Relaxed surfaces of Be5Co3 (Im-3m)

Miller indices refer to the conventional cell with roughly a = 5.1 Å. A slab's termination, or an adsorbate's site, needn't be the most stable one. Unless it was free, the lattice is the bulk crystal's, which may come from another functional.

A (110) slab (10 Be and 6 Co atoms), relaxed in RPBE with the first 8 atoms held:
16
Lattice="4.4855 0 0 -1.4952 4.2289 0 0 0 19.5135" pbc="T T F"
Be 0.67 0.948 5.725
Be 2.32 3.281 5.725
Co 2.875 1.139 5.841
Co 0.116 3.09 5.841
Co 0 0 7.591
Be 2.243 0 7.591
Be -0.748 2.114 7.591
Be 1.495 2.114 7.591
Be 0.756 1.07 9.426
Co 2.998 1.052 9.42
Co -0.007 3.177 9.42
Be 2.234 3.159 9.426
Be 0 0 11.184
Be 2.243 0 11.205
Be -0.748 2.114 11.205
Co 1.495 2.114 11.256

A (110) slab (10 Be and 6 Co atoms), relaxed in RPBE with the first 8 atoms held:
16
Lattice="4.4855 0 0 -1.4952 4.2289 0 0 0 19.5135" pbc="T T F"
Be 0 0 5.822
Be 2.243 0 5.806
Be -0.748 2.114 5.806
Co 1.495 2.114 5.761
Be 0.748 1.057 7.591
Co 2.99 1.057 7.591
Co 0 3.172 7.591
Be 2.243 3.172 7.591
Co 0 0 9.42
Be 2.243 0 9.394
Be -0.748 2.114 9.394
Be 1.495 2.114 9.524
Co 2.87 1.142 11.167
Co 0.12 3.087 11.167
Be 0.663 0.937 11.309
Be 2.328 3.292 11.309

A (110) slab with H added as an adsorbate (20 Be, 12 Co and 1 H atoms), relaxed in RPBE with the first 16 atoms held:
33
Lattice="2.9903 4.2289 0 -5.9806 4.2289 0 0 0 19.5135" pbc="T T F"
Be 0 0 5.822
Co -2.99 2.114 5.761
Be -0.748 2.114 5.806
Co 1.495 2.114 5.761
Be -3.738 4.229 5.806
Be -1.495 4.229 5.822
Be 0.748 4.229 5.806
Be -2.243 6.343 5.806
Co -1.495 1.057 7.591
Be 0.748 1.057 7.591
Co -4.485 3.172 7.591
Be -2.243 3.172 7.591
Co 0 3.172 7.591
Be 2.243 3.172 7.591
Co -2.99 5.286 7.591
Be -0.748 5.286 7.591
Co 0.005 0.016 9.418
Be -0.758 2.121 9.383
Be -3.735 4.226 9.41
Co -1.5 4.229 9.411
Be 0.748 4.226 9.397
Be -2.252 6.351 9.388
Be 1.48 2.104 9.525
Be -0.001 6.338 9.514
Co -1.6 1.144 11.156
Co 0.1 3.074 11.153
Co -3.076 5.377 11.206
Co -1.404 7.296 11.199
Be -2.177 3.287 11.299
Be 2.296 3.304 11.292
Be -5.283 5.147 11.346
Be -0.804 5.146 11.297
H -4.047 4.412 12.164

A (110) slab with H added as an adsorbate (20 Be, 12 Co and 1 H atoms), relaxed in RPBE with the first 16 atoms held:
33
Lattice="2.9903 4.2289 0 -5.9806 4.2289 0 0 0 19.5135" pbc="T T F"
Be 0.67 0.948 5.725
Be -2.165 3.281 5.725
Be 2.32 3.281 5.725
Be -0.825 5.177 5.725
Co -1.611 1.139 5.841
Co -4.37 3.09 5.841
Co 0.116 3.09 5.841
Co -3.106 5.368 5.841
Co 0 0 7.591
Be -2.99 2.114 7.591
Be -0.748 2.114 7.591
Be 1.495 2.114 7.591
Be -3.738 4.229 7.591
Co -1.495 4.229 7.591
Be 0.748 4.229 7.591
Be -2.243 6.343 7.591
Co -1.475 1.052 9.418
Be 0.754 1.072 9.384
Be -2.253 3.149 9.429
Co -0.008 3.181 9.414
Co -2.985 5.272 9.418
Be -0.734 5.306 9.398
Co -4.5 3.197 9.452
Be -3.747 7.381 9.479
Be -1.473 4.254 11.15
Be -0.81 2.142 11.2
Be 0.766 4.209 11.182
Be -5.924 4.283 11.217
Be -2.302 6.329 11.195
Co -0.04 6.317 11.24
Co 1.398 2.044 11.264
Be -3.713 4.247 11.288
H -4.81 4.976 12.258

A (110) slab with H added as an adsorbate (20 Be, 12 Co and 1 H atoms), relaxed in RPBE with the first 16 atoms held:
33
Lattice="2.9903 4.2289 0 -5.9806 4.2289 0 0 0 19.5135" pbc="T T F"
Be 0.67 0.948 5.725
Be -2.165 3.281 5.725
Be 2.32 3.281 5.725
Be -0.825 5.177 5.725
Co -1.611 1.139 5.841
Co -4.37 3.09 5.841
Co 0.116 3.09 5.841
Co -3.106 5.368 5.841
Co 0 0 7.591
Be -2.99 2.114 7.591
Be -0.748 2.114 7.591
Be 1.495 2.114 7.591
Be -3.738 4.229 7.591
Co -1.495 4.229 7.591
Be 0.748 4.229 7.591
Be -2.243 6.343 7.591
Be -2.261 3.139 9.4
Co -4.494 3.178 9.404
Co -0.022 3.187 9.422
Be -5.197 5.314 9.397
Co -2.964 5.268 9.429
Be -0.723 5.314 9.4
Be -3.753 7.358 9.397
Co -1.448 1.024 9.513
Be -5.977 4.226 11.132
Be -1.52 4.247 11.114
Co -2.939 2.078 11.239
Be -3.732 4.18 11.194
Co -4.443 6.314 11.233
Be -2.195 6.354 11.194
Be -0.651 2.165 11.329
Be 0.732 4.121 11.329
H 0.64 2.719 12.368

A (110) slab with OH added as an adsorbate (20 Be, 12 Co, 1 H and 1 O atoms), relaxed in RPBE with the first 16 atoms held:
34
Lattice="2.9903 4.2289 0 -5.9806 4.2289 0 0 0 19.5135" pbc="T T F"
Be 0.67 0.948 5.725
Be -2.165 3.281 5.725
Be 2.32 3.281 5.725
Be -0.825 5.177 5.725
Co -1.611 1.139 5.841
Co -4.37 3.09 5.841
Co 0.116 3.09 5.841
Co -3.106 5.368 5.841
Co 0 0 7.591
Be -2.99 2.114 7.591
Be -0.748 2.114 7.591
Be 1.495 2.114 7.591
Be -3.738 4.229 7.591
Co -1.495 4.229 7.591
Be 0.748 4.229 7.591
Be -2.243 6.343 7.591
Be 0.717 1.05 9.446
Be -2.241 3.167 9.421
Co 0.023 3.197 9.43
Co -3.015 5.275 9.387
Be -0.764 5.299 9.417
Co 1.491 5.273 9.45
Be -3.72 7.413 9.442
Co -1.509 7.399 9.406
Be -0.762 2.19 11.148
Be -2.199 6.269 11.125
Co -3.002 2.133 11.238
Be -3.71 4.215 11.184
Be -1.496 4.231 11.186
Be 0.73 4.252 11.344
Co -4.478 6.24 11.262
Be 0.055 0.093 11.356
O 1.884 3.756 12.437
H 1.836 3.946 13.386

A (110) slab with OH added as an adsorbate (20 Be, 12 Co, 1 H and 1 O atoms), relaxed in RPBE with the first 16 atoms held:
34
Lattice="2.9903 4.2289 0 -5.9806 4.2289 0 0 0 19.5135" pbc="T T F"
Be 0.67 0.948 5.725
Be -2.165 3.281 5.725
Be 2.32 3.281 5.725
Be -0.825 5.177 5.725
Co -1.611 1.139 5.841
Co -4.37 3.09 5.841
Co 0.116 3.09 5.841
Co -3.106 5.368 5.841
Co 0 0 7.591
Be -2.99 2.114 7.591
Be -0.748 2.114 7.591
Be 1.495 2.114 7.591
Be -3.738 4.229 7.591
Co -1.495 4.229 7.591
Be 0.748 4.229 7.591
Be -2.243 6.343 7.591
Co -1.47 1.039 9.421
Be -2.268 3.12 9.376
Co -0.012 3.18 9.399
Be -5.209 5.316 9.373
Be -0.708 5.327 9.376
Be -3.758 7.368 9.373
Co -4.52 3.196 9.506
Co -2.932 5.245 9.557
Be -0.044 0.031 11.053
Be -1.458 4.203 11.053
Co -2.903 2.053 11.214
Be -0.689 2.121 11.194
Be 0.76 4.172 11.194
Co -4.442 6.313 11.209
Be -3.741 4.182 11.471
Be -2.199 6.362 11.471
O -4.157 2.939 12.555
H -3.98 2.814 13.502

A (100) slab (15 Be and 9 Co atoms), relaxed in RPBE with the first 12 atoms held:
24
Lattice="5.1794 0 0 0 5.1794 0 0 0 20.4942" pbc="T T F"
Be 1.348 1.348 5.905
Be 3.831 1.348 5.905
Be 1.348 3.831 5.905
Be 3.831 3.831 5.905
Co 2.59 0 6.998
Co 0 2.59 6.998
Be 0 0 7.063
Co 2.59 2.59 7.127
Be 1.295 1.295 8.35
Be 3.885 1.295 8.35
Be 1.295 3.885 8.35
Be 3.885 3.885 8.35
Co 0 0 9.578
Co 2.59 0 9.623
Co 0 2.59 9.623
Be 2.59 2.59 9.713
Be 1.255 1.255 10.93
Be 3.925 1.255 10.93
Be 1.255 3.925 10.93
Be 3.925 3.925 10.93
Co 2.59 2.59 12.087
Be 0 0 12.239
Co 2.59 0 12.203
Co 0 2.59 12.203

A (100) slab with H added as an adsorbate (15 Be, 9 Co and 1 H atoms), relaxed in RPBE with the first 12 atoms held:
25
Lattice="5.1794 0 0 0 5.1794 0 0 0 20.4942" pbc="T T F"
Be 1.348 1.348 5.905
Be 3.831 1.348 5.905
Be 1.348 3.831 5.905
Be 3.831 3.831 5.905
Co 2.59 0 6.998
Co 0 2.59 6.998
Be 0 0 7.063
Co 2.59 2.59 7.127
Be 1.295 1.295 8.35
Be 3.885 1.295 8.35
Be 1.295 3.885 8.35
Be 3.885 3.885 8.35
Co 0 2.594 9.628
Co 0 5.176 9.589
Co 2.59 5.155 9.615
Be 2.59 2.622 9.7
Be 1.287 1.266 10.896
Be 3.892 1.266 10.896
Be 1.257 3.926 10.955
Be 3.923 3.926 10.955
Co 2.59 2.582 12.128
Co 2.59 0.034 12.233
Be 0 0.125 12.202
Co 0 2.472 12.189
H 2.59 3.871 13.174

A (100) slab with H added as an adsorbate (15 Be, 9 Co and 1 H atoms), relaxed in RPBE with the first 12 atoms held:
25
Lattice="5.1794 0 0 0 5.1794 0 0 0 20.4942" pbc="T T F"
Be 1.348 1.348 5.905
Be 3.831 1.348 5.905
Be 1.348 3.831 5.905
Be 3.831 3.831 5.905
Co 2.59 0 6.998
Co 0 2.59 6.998
Be 0 0 7.063
Co 2.59 2.59 7.127
Be 1.295 1.295 8.35
Be 3.885 1.295 8.35
Be 1.295 3.885 8.35
Be 3.885 3.885 8.35
Co 0.003 0.003 9.582
Co 5.159 2.59 9.62
Co 2.59 5.159 9.62
Be 2.628 2.628 9.707
Be 3.898 1.228 10.931
Be 1.296 1.296 10.856
Be 1.228 3.898 10.931
Be 3.955 3.955 10.954
Co 2.644 2.644 12.08
Be 0.039 0.039 12.22
Co 2.475 0.026 12.21
Co 0.026 2.475 12.21
H 1.473 1.473 12.715

A (100) slab with H added as an adsorbate (15 Be, 9 Co and 1 H atoms), relaxed in RPBE with the first 12 atoms held:
25
Lattice="5.1794 0 0 0 5.1794 0 0 0 20.4942" pbc="T T F"
Be 1.348 1.348 5.905
Be 3.831 1.348 5.905
Be 1.348 3.831 5.905
Be 3.831 3.831 5.905
Co 2.59 0 6.998
Co 0 2.59 6.998
Be 0 0 7.063
Co 2.59 2.59 7.127
Be 1.295 1.295 8.35
Be 3.885 1.295 8.35
Be 1.295 3.885 8.35
Be 3.885 3.885 8.35
Co 0.001 0 9.57
Co 2.575 0 9.627
Co 0.052 2.59 9.628
Be 2.519 2.59 9.721
Be 3.921 1.278 10.858
Be 3.921 3.901 10.858
Be 1.243 1.194 11.005
Be 1.243 3.986 11.005
Co 2.583 2.59 12.043
Co 5.127 2.59 12.182
Co 2.812 0 12.255
Be 5.024 0 12.313
H 3.954 0 13.412

A (100) slab with H added as an adsorbate (15 Be, 9 Co and 1 H atoms), relaxed in RPBE with the first 12 atoms held:
25
Lattice="5.1794 0 0 0 5.1794 0 0 0 20.4942" pbc="T T F"
Be 0 0 5.78
Co 2.59 0 5.784
Co 0 2.59 5.784
Co 2.59 2.59 5.87
Be 1.277 1.277 7.055
Be 3.903 1.277 7.055
Be 1.277 3.903 7.055
Be 3.903 3.903 7.055
Co 0 0 8.35
Co 2.59 0 8.35
Co 0 2.59 8.35
Be 2.59 2.59 8.35
Be 1.257 1.29 9.612
Be 3.922 1.29 9.612
Be 1.254 3.894 9.618
Be 3.926 3.894 9.618
Co 2.59 2.582 10.8
Be 0 0.022 10.889
Co 2.59 5.169 10.932
Co 0 2.592 11.084
Be 1.405 1.302 12.025
Be 3.774 1.302 12.025
Be 1.412 3.852 12.039
Be 3.767 3.852 12.039
H 0 2.968 12.617

A (100) slab with OH added as an adsorbate (15 Be, 9 Co, 1 H and 1 O atoms), relaxed in RPBE with the first 12 atoms held:
26
Lattice="5.1794 0 0 0 5.1794 0 0 0 20.4942" pbc="T T F"
Be 0 0 5.78
Co 2.59 0 5.784
Co 0 2.59 5.784
Co 2.59 2.59 5.87
Be 1.277 1.277 7.055
Be 3.903 1.277 7.055
Be 1.277 3.903 7.055
Be 3.903 3.903 7.055
Co 0 0 8.35
Co 2.59 0 8.35
Co 0 2.59 8.35
Be 2.59 2.59 8.35
Be 3.893 1.295 9.609
Be 3.893 3.884 9.609
Be 1.284 1.355 9.658
Be 1.284 3.824 9.658
Be 0.001 0 10.827
Co 2.582 0 10.897
Co 2.66 2.59 10.958
Co 5.105 2.59 11.055
Be 1.338 1.343 12.021
Be 1.338 3.837 12.021
Be 3.838 1.168 12.368
Be 3.838 4.011 12.368
O 3.961 0 13.56
H 4.761 0 14.112

A (100) slab with OH added as an adsorbate (15 Be, 9 Co, 1 H and 1 O atoms), relaxed in RPBE with the first 12 atoms held:
26
Lattice="5.1794 0 0 0 5.1794 0 0 0 20.4942" pbc="T T F"
Be 1.348 1.348 5.905
Be 3.831 1.348 5.905
Be 1.348 3.831 5.905
Be 3.831 3.831 5.905
Co 2.59 0 6.998
Co 0 2.59 6.998
Be 0 0 7.063
Co 2.59 2.59 7.127
Be 1.295 1.295 8.35
Be 3.885 1.295 8.35
Be 1.295 3.885 8.35
Be 3.885 3.885 8.35
Co 0.002 0.002 9.537
Co 2.589 0.044 9.644
Co 5.177 2.573 9.633
Be 2.592 2.541 9.737
Be 1.222 3.932 10.885
Be 3.961 3.942 10.887
Be 1.158 1.241 11.013
Be 4.023 1.236 11.009
Co 2.597 2.598 12.018
Co 2.592 5.17 12.133
Co 5.178 2.727 12.286
Be 5.156 5.105 12.54
O 5.114 4.142 13.795
H 0.706 4.121 14.382

A (100) slab with OH added as an adsorbate (15 Be, 9 Co, 1 H and 1 O atoms), relaxed in RPBE with the first 12 atoms held:
26
Lattice="5.1794 0 0 0 5.1794 0 0 0 20.4942" pbc="T T F"
Be 1.348 1.348 5.905
Be 3.831 1.348 5.905
Be 1.348 3.831 5.905
Be 3.831 3.831 5.905
Co 2.59 0 6.998
Co 0 2.59 6.998
Be 0 0 7.063
Co 2.59 2.59 7.127
Be 1.295 1.295 8.35
Be 3.885 1.295 8.35
Be 1.295 3.885 8.35
Be 3.885 3.885 8.35
Co 0.002 0.002 9.546
Co 5.146 2.601 9.635
Co 2.601 5.146 9.635
Be 2.629 2.629 9.727
Be 1.255 1.255 10.833
Be 3.941 1.201 10.943
Be 1.201 3.941 10.943
Be 3.975 3.975 11.019
Co 2.602 2.602 12.012
Co 2.527 0.052 12.225
Co 0.052 2.527 12.225
Be 5.132 5.132 12.489
O 0.685 0.685 13.654
H 0.486 0.486 14.582

A (100) slab (15 Be and 9 Co atoms), relaxed in RPBE with the first 12 atoms held:
24
Lattice="5.1794 0 0 0 5.1794 0 0 0 20.4942" pbc="T T F"
Be 0 0 5.78
Co 2.59 0 5.784
Co 0 2.59 5.784
Co 2.59 2.59 5.87
Be 1.277 1.277 7.055
Be 3.903 1.277 7.055
Be 1.277 3.903 7.055
Be 3.903 3.903 7.055
Co 0 0 8.35
Co 2.59 0 8.35
Co 0 2.59 8.35
Be 2.59 2.59 8.35
Be 1.274 1.273 9.626
Be 3.906 1.274 9.625
Be 1.274 3.906 9.626
Be 3.906 3.906 9.625
Co 2.59 2.59 10.827
Be 0 0 10.95
Co 2.591 0 10.983
Co 5.179 2.59 10.983
Be 1.358 1.357 12.072
Be 3.822 1.358 12.073
Be 1.358 3.822 12.072
Be 3.822 3.821 12.073
